Relaxed structures from a DFT study of SiH3(NMe2) adsorbed on bare Ge(100), with buckled dimers (p(2×2))

They can include metastable forms and reference structures, such as a clean host or a free molecule. Learned potentials proposed many of the starting structures, and made any amorphous part.

A slab (C2Ge56H25NSi), relaxed in r2SCAN+rVV10 with the first 32 atoms held:
85
Lattice="11.3135 0 0 0 11.3135 0 0 0 31" pbc="T T F"
H 3.683 0.842 5.007
H 9.322 0.855 5
H 4.815 1.974 5.007
H 10.459 1.992 5
H 0.855 3.665 5
H 6.498 3.683 5.007
H 1.992 4.802 5
H 7.63 4.815 5.007
H 3.665 6.511 5
H 9.34 6.498 5.007
H 4.802 7.649 5
H 10.472 7.63 5.007
H 0.842 9.34 5.007
H 6.511 9.322 5
H 1.974 10.472 5.007
H 7.649 10.459 5
Ge 2.828 0 5.938
Ge 8.485 0 5.938
Ge 0 2.828 5.938
Ge 5.657 2.828 5.938
Ge 2.828 5.657 5.938
Ge 8.485 5.657 5.938
Ge 0 8.485 5.938
Ge 5.657 8.485 5.938
Ge 1.414 1.414 7.353
Ge 7.071 1.414 7.353
Ge 4.243 4.243 7.353
Ge 9.899 4.243 7.353
Ge 1.414 7.071 7.353
Ge 7.071 7.071 7.353
Ge 4.243 9.899 7.353
Ge 9.899 9.899 7.353
Ge 11.304 0.009 8.762
Ge 8.529 2.784 8.76
Ge 2.784 2.871 8.762
Ge 0.006 5.644 8.758
Ge 5.647 5.667 8.76
Ge 2.871 8.441 8.758
Ge 8.443 8.529 8.763
Ge 5.672 11.306 8.756
Ge 4.232 1.436 10.075
Ge 7.092 4.222 10.08
Ge 9.881 7.089 10.081
Ge 1.437 9.877 10.08
Ge 9.918 1.394 10.265
Ge 1.383 4.258 10.262
Ge 4.261 7.051 10.261
Ge 7.053 9.928 10.264
Ge 2.836 0.011 11.447
Ge 5.653 2.839 11.471
Ge 8.475 5.663 11.468
Ge 11.3 8.49 11.461
Ge 8.486 0.007 11.732
Ge 11.306 2.824 11.732
Ge 2.805 5.666 11.71
Ge 5.647 8.504 11.711
Ge 1.58 1.409 13.018
Ge 4.178 4.098 13.049
Ge 7.211 7.125 13.048
Ge 9.89 9.742 13.04
Ge 7.089 1.576 13.068
Ge 9.73 4.22 13.065
Ge 1.438 7.236 13.055
Ge 4.072 9.869 13.053
Ge 4.946 0.695 13.83
Ge 6.299 5.005 13.821
Ge 10.609 6.364 13.829
Ge 0.681 10.635 13.986
H 10.099 1.567 14.636
Ge 3.249 2.374 14.643
Ge 7.978 3.329 14.659
Ge 8.928 8.053 14.652
Ge 2.418 8.889 14.703
H 0.167 11.176 15.639
H 11.307 3.445 15.817
Si 10.274 0.87 15.92
H 9.204 11.251 16.329
C 0.023 3.219 16.884
N 10.683 1.948 17.151
H 1.072 3.207 17.199
H 10.818 4.023 17.417
C 10.649 1.582 18.555
H 10.114 0.642 18.692
H 0.346 1.467 18.965
H 10.133 2.357 19.131
